Relaxed surfaces of Pt2Si3 (P63/mmc)

Miller indices refer to the conventional cell with roughly a = 3.9 Å, c = 12.2 Å. A slab's termination, or an adsorbate's site, needn't be the most stable one. Unless it was free, the lattice is the bulk crystal's, which may come from another functional.

A (10-10) slab (12 Pt and 18 Si atoms), relaxed in RPBE:
30
Lattice="3.9582 0 0 0 12.1589 0 0 0 24.5038" pbc="T T F"
Si 0 3.04 7.589
Si 1.979 6.818 8.262
Si 1.979 11.42 8.262
Pt 1.979 1.68 8.474
Pt 1.979 4.4 8.474
Pt 0 7.758 9.414
Pt 0 10.48 9.414
Si 0 0.746 9.462
Si 0 5.333 9.462
Si 1.979 9.119 10.395
Si 1.979 3.04 10.65
Si 0 6.857 11.642
Si 0 11.381 11.642
Pt 0 1.673 11.78
Pt 0 4.406 11.78
Pt 1.979 7.753 12.724
Pt 1.979 10.486 12.724
Si 1.979 0.778 12.862
Si 1.979 5.302 12.862
Si 0 9.119 13.854
Si 0 3.04 14.109
Si 1.979 6.826 15.042
Si 1.979 11.412 15.042
Pt 1.979 1.679 15.09
Pt 1.979 4.401 15.09
Pt 0 7.759 16.03
Pt 0 10.479 16.03
Si 0 0.738 16.242
Si 0 5.341 16.242
Si 1.979 9.119 16.915

A (10-10) slab with H added as an adsorbate (1 H, 24 Pt and 36 Si atoms), relaxed in RPBE with the first 30 atoms held:
61
Lattice="7.9164 0 0 0 12.1589 0 0 0 24.5038" pbc="T T F"
Si 0 3.04 6.339
Si 3.958 3.04 6.339
Si 1.979 6.818 7.012
Si 5.937 6.818 7.012
Si 1.979 11.42 7.012
Si 5.937 11.42 7.012
Pt 1.979 1.68 7.224
Pt 5.937 1.68 7.224
Pt 1.979 4.4 7.224
Pt 5.937 4.4 7.224
Si 0 0.746 8.212
Si 3.958 0.746 8.212
Si 0 5.333 8.212
Si 3.958 5.333 8.212
Pt 0 7.758 8.164
Pt 3.958 7.758 8.164
Pt 0 10.48 8.164
Pt 3.958 10.48 8.164
Si 1.979 9.119 9.145
Si 5.937 9.119 9.145
Si 1.979 3.04 9.4
Si 5.937 3.04 9.4
Si 0 6.857 10.392
Si 3.958 6.857 10.392
Si 0 11.381 10.392
Si 3.958 11.381 10.392
Pt 0 1.673 10.53
Pt 3.958 1.673 10.53
Pt 0 4.406 10.53
Pt 3.958 4.406 10.53
Pt 1.979 7.752 11.501
Pt 5.937 7.755 11.461
Pt 1.979 10.488 11.498
Pt 5.937 10.484 11.46
Si 1.979 0.783 11.612
Si 5.937 0.777 11.608
Si 1.979 5.298 11.609
Si 5.937 5.304 11.605
Si 3.973 9.115 12.588
Si 7.902 9.115 12.588
Si 3.959 3.031 12.861
Si 7.915 3.031 12.861
Pt 1.979 1.682 13.842
Pt 5.937 1.673 13.839
Pt 1.979 4.391 13.834
Pt 5.937 4.399 13.829
Si 1.979 6.814 13.813
Si 5.937 6.828 13.78
Si 1.979 11.42 13.814
Si 5.937 11.404 13.781
Pt 0.001 7.756 14.77
Pt 3.957 7.756 14.77
Pt 0.002 10.473 14.768
Pt 3.956 10.473 14.768
Si 3.963 0.735 14.983
Si 7.912 0.735 14.983
Si 3.963 5.334 14.977
Si 7.911 5.334 14.977
Si 5.937 9.117 15.628
Si 1.979 9.115 15.679
H 1.979 9.119 17.182

A (10-10) slab with CO added as an adsorbate (1 C, 1 O, 24 Pt and 36 Si atoms), relaxed in RPBE with the first 30 atoms held:
62
Lattice="7.9164 0 0 0 12.1589 0 0 0 24.5038" pbc="T T F"
Si 0 3.04 6.339
Si 3.958 3.04 6.339
Si 1.979 6.818 7.012
Si 5.937 6.818 7.012
Si 1.979 11.42 7.012
Si 5.937 11.42 7.012
Pt 1.979 1.68 7.224
Pt 5.937 1.68 7.224
Pt 1.979 4.4 7.224
Pt 5.937 4.4 7.224
Si 0 0.746 8.212
Si 3.958 0.746 8.212
Si 0 5.333 8.212
Si 3.958 5.333 8.212
Pt 0 7.758 8.164
Pt 3.958 7.758 8.164
Pt 0 10.48 8.164
Pt 3.958 10.48 8.164
Si 1.979 9.119 9.145
Si 5.937 9.119 9.145
Si 1.979 3.04 9.4
Si 5.937 3.04 9.4
Si 0 6.857 10.392
Si 3.958 6.857 10.392
Si 0 11.381 10.392
Si 3.958 11.381 10.392
Pt 0 1.673 10.53
Pt 3.958 1.673 10.53
Pt 0 4.406 10.53
Pt 3.958 4.406 10.53
Pt 1.979 7.752 11.501
Pt 5.937 7.755 11.461
Pt 1.979 10.487 11.501
Pt 5.937 10.484 11.461
Si 1.979 0.789 11.616
Si 5.937 0.777 11.61
Si 1.979 5.29 11.615
Si 5.937 5.302 11.61
Si 3.979 9.119 12.601
Si 7.896 9.119 12.601
Si 3.961 3.039 12.858
Si 7.914 3.039 12.858
Pt 5.938 1.671 13.841
Pt 5.938 4.408 13.841
Si 1.979 6.801 13.797
Si 5.938 6.841 13.78
Si 1.98 11.437 13.797
Si 5.938 11.397 13.78
Pt 1.98 1.688 13.851
Pt 1.979 4.391 13.85
Pt 0 7.748 14.796
Pt 3.958 7.749 14.794
Pt 0 10.489 14.794
Pt 3.959 10.49 14.795
Si 3.961 0.754 14.993
Si 7.914 0.754 14.992
Si 3.961 5.325 14.992
Si 7.914 5.325 14.992
Si 1.979 9.119 15.592
Si 5.937 9.119 15.657
C 1.982 9.118 17.438
O 1.985 9.118 18.597

A (10-10) slab with CO added as an adsorbate (1 C, 1 O, 24 Pt and 36 Si atoms), relaxed in RPBE with the first 30 atoms held:
62
Lattice="7.9164 0 0 0 12.1589 0 0 0 24.5038" pbc="T T F"
Si 0 3.04 6.339
Si 3.958 3.04 6.339
Si 1.979 6.818 7.012
Si 5.937 6.818 7.012
Si 1.979 11.42 7.012
Si 5.937 11.42 7.012
Pt 1.979 1.68 7.224
Pt 5.937 1.68 7.224
Pt 1.979 4.4 7.224
Pt 5.937 4.4 7.224
Si 0 0.746 8.212
Si 3.958 0.746 8.212
Si 0 5.333 8.212
Si 3.958 5.333 8.212
Pt 0 7.758 8.164
Pt 3.958 7.758 8.164
Pt 0 10.48 8.164
Pt 3.958 10.48 8.164
Si 1.979 9.119 9.145
Si 5.937 9.119 9.145
Si 1.979 3.04 9.4
Si 5.937 3.04 9.4
Si 0 6.857 10.392
Si 3.958 6.857 10.392
Si 0 11.381 10.392
Si 3.958 11.381 10.392
Pt 0 1.673 10.53
Pt 3.958 1.673 10.53
Pt 0 4.406 10.53
Pt 3.958 4.406 10.53
Pt 1.978 7.757 11.463
Pt 5.939 7.756 11.463
Pt 1.982 10.492 11.496
Pt 5.934 10.492 11.497
Si 1.982 0.777 11.599
Si 5.935 0.776 11.599
Si 1.978 5.307 11.619
Si 5.938 5.307 11.62
Si 0 9.083 12.589
Si 3.958 9.138 12.606
Si 3.959 3.013 12.867
Si 0 3.138 12.861
Pt 1.99 1.701 13.822
Pt 5.934 1.701 13.822
Si 1.973 6.864 13.793
Si 5.941 6.864 13.793
Si 2.022 11.421 13.803
Si 5.898 11.42 13.803
Pt 1.979 4.438 13.866
Pt 5.932 4.438 13.867
Pt 0.001 10.514 14.737
Si 0.003 0.765 14.847
Pt -0.001 7.796 14.804
Pt 3.957 7.805 14.765
Pt 3.959 10.519 14.854
Si 3.962 0.79 15.002
Si 3.956 5.386 14.98
Si 7.915 5.374 15.003
Si 1.974 9.111 15.678
Si 5.943 9.111 15.678
C 0.013 1.059 16.678
O 0.018 1.302 17.812
